Relaxed structures: ScZn3AlO6

One point defect at a time was put into ScZn3AlO6: O vacancy (site 2 of 6); O vacancy (site 6 of 6); Al-on-Zn antisite (site 2 of 3). The perfect cell has 33 atoms. Its lattice was held, and the atoms relaxed.

ScZn3AlO6 (R3m), relaxed in r2SCAN+rVV10:
{"group": "R3m", "cell": {"a": 3.207, "c": 41.049}, "sites": [["Al", "3a", 0, 0, 0.6044], ["O", "3a", 0, 0, 0.0474], ["O", "3a", 0, 0, 0.431], ["O", "3a", 0, 0, 0.5585], ["O", "3a", 0, 0, 0.6503], ["O", "3a", 0, 0, 0.8278], ["O", "3a", 0, 0, 0.9377], ["Sc", "3a", 0, 0, 0.7392], ["Zn", "3a", 0, 0, 0.4786], ["Zn", "3a", 0, 0, 0.8756], ["Zn", "3a", 0, 0, 0.9999]]}

A neutral O vacancy (site 2 of 6) in ScZn3AlO6 (R3m), 33-atom cell, relaxed in r2SCAN:
32
Lattice="-4.8231 2.7846 0 0 5.5693 0 1.6077 -0.9282 -13.7068" pbc="T T T"
Zn 0 1.861 -13.692
Zn -1.612 4.639 -13.692
O -3.203 1.849 -11.73
O 0 1.871 -11.722
O -1.62 4.634 -11.722
Sc 0.001 0 -10.713
Sc -1.608 2.784 -10.649
Sc -3.215 5.57 -10.649
O -1.588 0.917 -9.627
O -3.235 3.701 -9.627
O 0.001 3.736 -9.627
Zn -1.458 0.842 -7.65
Zn -3.365 3.626 -7.65
Zn 0 3.886 -7.65
O -1.608 2.785 -7.111
O -3.215 5.569 -7.111
Zn 0 0 -5.369
Zn -1.608 2.784 -5.124
Zn -3.215 5.57 -5.124
O -1.564 0.903 -4.502
O -3.259 3.688 -4.503
O 0 3.763 -4.503
O -0.001 0 -2.555
Al -1.596 0.921 -2.588
O -1.608 2.784 -2.616
Al -3.228 3.706 -2.591
Al 0 3.727 -2.591
O -3.215 5.57 -2.616
O -1.616 0.933 -0.68
O -3.207 3.718 -0.688
O 0 3.704 -0.688
Zn -4.819 2.782 -0.001

A neutral O vacancy (site 2 of 6) in ScZn3AlO6 (R3m), 33-atom cell, relaxed in PBEsol:
32
Lattice="-4.8185 2.782 0 0 5.564 0 1.6062 -0.9273 -13.701" pbc="T T T"
Zn -3.208 1.852 -13.688
Zn 0 1.859 -13.672
Zn -1.61 4.634 -13.672
O -3.199 1.847 -11.714
O 0 1.87 -11.706
O -1.619 4.629 -11.706
Sc 0.001 0 -10.705
Sc -1.607 2.782 -10.641
Sc -3.212 5.565 -10.641
O -1.586 0.916 -9.628
O -3.233 3.697 -9.628
O 0.001 3.733 -9.628
Zn -1.452 0.838 -7.654
Zn -3.367 3.62 -7.654
Zn 0 3.888 -7.654
O -1.606 2.782 -7.118
O -3.212 5.564 -7.118
Zn -0.001 0 -5.379
Zn -1.606 2.781 -5.135
Zn -3.212 5.564 -5.135
O -1.562 0.902 -4.509
O -3.256 3.684 -4.51
O 0 3.76 -4.51
O -0.001 0 -2.554
Al -1.595 0.921 -2.586
O -1.606 2.781 -2.614
Al -3.224 3.703 -2.589
Al 0 3.723 -2.589
O -3.212 5.564 -2.614
O -1.614 0.932 -0.67
O -3.204 3.714 -0.678
O 0 3.7 -0.678

A neutral O vacancy (site 2 of 6) in ScZn3AlO6 (R3m), 33-atom cell, relaxed in r2SCAN+rVV10:
32
Lattice="-4.811 2.7777 0 0 5.5553 0 1.6037 -0.9259 -13.6829" pbc="T T T"
Zn -3.203 1.849 -13.681
Zn 0 1.857 -13.665
Zn -1.608 4.627 -13.665
O -3.194 1.844 -11.708
O 0 1.867 -11.701
O -1.617 4.622 -11.701
Sc 0.001 0 -10.695
Sc -1.604 2.777 -10.625
Sc -3.207 5.556 -10.625
O -1.583 0.914 -9.605
O -3.228 3.691 -9.605
O 0.001 3.728 -9.605
Zn -1.448 0.836 -7.633
Zn -3.363 3.614 -7.633
Zn 0 3.883 -7.633
O -1.604 2.778 -7.102
O -3.207 5.555 -7.102
Zn 0 0 -5.37
Zn -1.604 2.777 -5.119
Zn -3.207 5.556 -5.119
O -1.558 0.9 -4.499
O -3.253 3.677 -4.499
O 0 3.756 -4.499
O -0.001 0 -2.552
Al -1.592 0.919 -2.585
O -1.604 2.777 -2.614
Al -3.22 3.697 -2.589
Al 0 3.718 -2.589
O -3.207 5.556 -2.614
O -1.612 0.931 -0.679
O -3.199 3.708 -0.687
O 0 3.694 -0.687

A neutral O vacancy (site 6 of 6) in ScZn3AlO6 (R3m), 33-atom cell, relaxed in r2SCAN:
32
Lattice="-4.8231 2.7846 0 0 5.5693 0 1.6077 -0.9282 -13.7068" pbc="T T T"
Zn -1.607 4.64 -13.299
O -3.217 1.859 -11.768
O -0.003 1.856 -11.768
Sc 0.059 0.035 -10.758
Sc -1.609 2.716 -10.758
Sc -3.276 5.604 -10.765
O -3.172 3.741 -9.755
O -0.044 3.738 -9.755
O -1.61 6.446 -9.755
Zn -3.206 3.722 -7.751
Zn -0.005 3.716 -7.751
Zn -1.611 6.485 -7.751
O 0.008 0.004 -7.119
O -1.607 2.776 -7.119
O -3.222 5.573 -7.101
Zn 0.002 0.001 -5.11
Zn -1.607 2.783 -5.11
Zn -3.217 5.57 -5.084
O -1.597 0.933 -4.457
O -3.214 3.701 -4.457
O -0.011 3.719 -4.457
O -3.216 5.569 -2.612
O 0.001 0 -2.542
O -1.607 2.784 -2.542
Al -3.215 3.732 -2.525
Al 0.017 3.703 -2.525
Al -1.624 6.487 -2.525
O 0.045 3.687 -0.646
O -3.215 3.765 -0.647
O -1.653 6.471 -0.647
Zn 0.001 0 -0.067
Zn -1.607 2.784 -0.067

A neutral O vacancy (site 6 of 6) in ScZn3AlO6 (R3m), 33-atom cell, relaxed in PBEsol:
32
Lattice="-4.8185 2.782 0 0 5.564 0 1.6062 -0.9273 -13.701" pbc="T T T"
Zn -1.605 4.636 -13.279
O -3.214 1.857 -11.752
O -0.003 1.855 -11.752
Sc 0.064 0.039 -10.75
Sc -1.608 2.707 -10.75
Sc -3.279 5.603 -10.758
O -3.166 3.74 -9.76
O -0.047 3.736 -9.76
O -1.609 6.436 -9.76
Zn -3.202 3.719 -7.757
Zn -0.005 3.712 -7.758
Zn -1.609 6.478 -7.757
O 0.008 0.004 -7.124
O -1.606 2.773 -7.124
O -3.219 5.568 -7.106
Zn 0.002 0.001 -5.117
Zn -1.606 2.78 -5.117
Zn -3.214 5.565 -5.09
O -1.596 0.931 -4.46
O -3.211 3.698 -4.46
O -0.011 3.716 -4.46
O -3.212 5.564 -2.608
O 0.001 0 -2.54
O -1.606 2.781 -2.54
Al -3.212 3.727 -2.521
Al 0.016 3.7 -2.521
Al -1.622 6.482 -2.521
O 0.045 3.683 -0.634
O -3.212 3.761 -0.634
O -1.651 6.465 -0.634
Zn 0.001 0 -0.054
Zn -1.606 2.781 -0.054

A neutral O vacancy (site 6 of 6) in ScZn3AlO6 (R3m), 33-atom cell, relaxed in r2SCAN+rVV10:
32
Lattice="-4.811 2.7777 0 0 5.5553 0 1.6037 -0.9259 -13.6829" pbc="T T T"
Zn -1.603 4.629 -13.27
O -3.208 1.854 -11.75
O -0.002 1.851 -11.75
Sc 0.057 0.034 -10.741
Sc -1.604 2.712 -10.741
Sc -3.265 5.589 -10.747
O -3.164 3.731 -9.737
O -0.043 3.728 -9.737
O -1.606 6.43 -9.737
Zn -3.198 3.713 -7.739
Zn -0.005 3.706 -7.739
Zn -1.607 6.469 -7.739
O 0.008 0.004 -7.107
O -1.603 2.769 -7.107
O -3.214 5.559 -7.088
Zn 0.002 0.001 -5.105
Zn -1.603 2.776 -5.105
Zn -3.209 5.556 -5.078
O -1.593 0.931 -4.449
O -3.206 3.692 -4.449
O -0.012 3.71 -4.449
O -3.208 5.555 -2.609
O 0.001 0 -2.535
O -1.603 2.777 -2.535
Al -3.207 3.723 -2.521
Al 0.017 3.694 -2.52
Al -1.62 6.471 -2.521
O 0.049 3.675 -0.642
O -3.207 3.76 -0.642
O -1.652 6.453 -0.642
Zn 0.001 0 -0.066
Zn -1.604 2.777 -0.066

A neutral Al-on-Zn antisite (site 2 of 3) in ScZn3AlO6 (R3m), 33-atom cell, relaxed in r2SCAN:
33
Lattice="-4.8231 2.7846 0 0 5.5693 0 1.6077 -0.9282 -13.7068" pbc="T T T"
Zn 0 1.859 -13.688
Zn -1.61 4.639 -13.688
O -3.205 1.85 -11.763
O 0.001 1.867 -11.752
O -1.616 4.635 -11.752
Sc 0.002 -0.001 -10.73
Sc -1.607 2.783 -10.696
Sc -3.214 5.569 -10.696
O -1.591 0.918 -9.687
O -3.23 3.702 -9.687
O 0.002 3.731 -9.687
Zn -1.597 0.922 -7.718
Zn -3.233 3.706 -7.718
Zn -0.003 3.731 -7.718
O -1.61 2.786 -7.091
O -3.218 5.57 -7.091
O -0.002 0.001 -6.851
Al 0 0 -5.061
Zn -1.607 2.784 -5.147
Zn -3.215 5.569 -5.147
O -1.479 0.854 -4.486
O -3.344 3.638 -4.487
O 0 3.862 -4.487
O -1.607 2.784 -2.656
O -3.215 5.569 -2.656
O 0 0 -2.561
Al -1.603 0.926 -2.55
Al -3.219 3.71 -2.553
Al 0 3.718 -2.553
O -1.62 0.935 -0.693
O -3.203 3.72 -0.698
O 0 3.698 -0.698
Zn -4.82 2.783 -0.002

A neutral Al-on-Zn antisite (site 2 of 3) in ScZn3AlO6 (R3m), 33-atom cell, relaxed in PBEsol:
33
Lattice="-4.8185 2.782 0 0 5.564 0 1.6062 -0.9273 -13.701" pbc="T T T"
Zn -3.21 1.853 -13.685
Zn 0 1.857 -13.671
Zn -1.609 4.635 -13.671
O -3.202 1.849 -11.744
O 0.001 1.866 -11.736
O -1.615 4.631 -11.736
Sc 0.001 -0.001 -10.724
Sc -1.606 2.781 -10.69
Sc -3.212 5.564 -10.69
O -1.59 0.918 -9.688
O -3.228 3.699 -9.688
O 0.001 3.728 -9.688
Zn -1.593 0.92 -7.724
Zn -3.229 3.701 -7.724
Zn -0.002 3.728 -7.724
O -1.607 2.783 -7.099
O -3.214 5.565 -7.099
O -0.001 0.001 -6.864
Zn -1.606 2.782 -5.155
Zn -3.212 5.564 -5.155
Al 0 0 -5.061
O -1.489 0.859 -4.491
O -3.33 3.641 -4.492
O 0 3.845 -4.492
O -1.606 2.781 -2.65
O -3.212 5.564 -2.65
O 0 0 -2.574
Al -1.604 0.926 -2.546
Al -3.214 3.708 -2.548
Al 0 3.712 -2.548
O -1.615 0.932 -0.68
O -3.203 3.714 -0.685
O 0 3.699 -0.685

A neutral Al-on-Zn antisite (site 2 of 3) in ScZn3AlO6 (R3m), 33-atom cell, relaxed in r2SCAN+rVV10:
33
Lattice="-4.811 2.7777 0 0 5.5553 0 1.6037 -0.9259 -13.6829" pbc="T T T"
Zn 0 1.855 -13.662
Zn -1.606 4.628 -13.662
O -3.197 1.846 -11.742
O 0 1.863 -11.731
O -1.613 4.623 -11.731
Sc 0.001 -0.001 -10.713
Sc -1.604 2.777 -10.675
Sc -3.207 5.556 -10.675
O -1.587 0.916 -9.668
O -3.224 3.693 -9.668
O 0.001 3.723 -9.668
Zn -1.589 0.917 -7.705
Zn -3.224 3.695 -7.705
Zn -0.001 3.722 -7.705
O -1.604 2.778 -7.081
O -3.208 5.556 -7.081
O -0.001 0 -6.841
Al 0 0 -5.053
Zn -1.604 2.777 -5.14
Zn -3.207 5.555 -5.14
O -1.478 0.853 -4.48
O -3.333 3.631 -4.48
O 0 3.849 -4.48
O -1.604 2.777 -2.652
O -3.207 5.556 -2.652
O 0 0 -2.558
Al -1.6 0.924 -2.546
Al -3.211 3.701 -2.549
Al 0 3.708 -2.549
O -1.616 0.933 -0.69
O -3.195 3.71 -0.696
O 0 3.689 -0.696
Zn -4.808 2.776 0.001
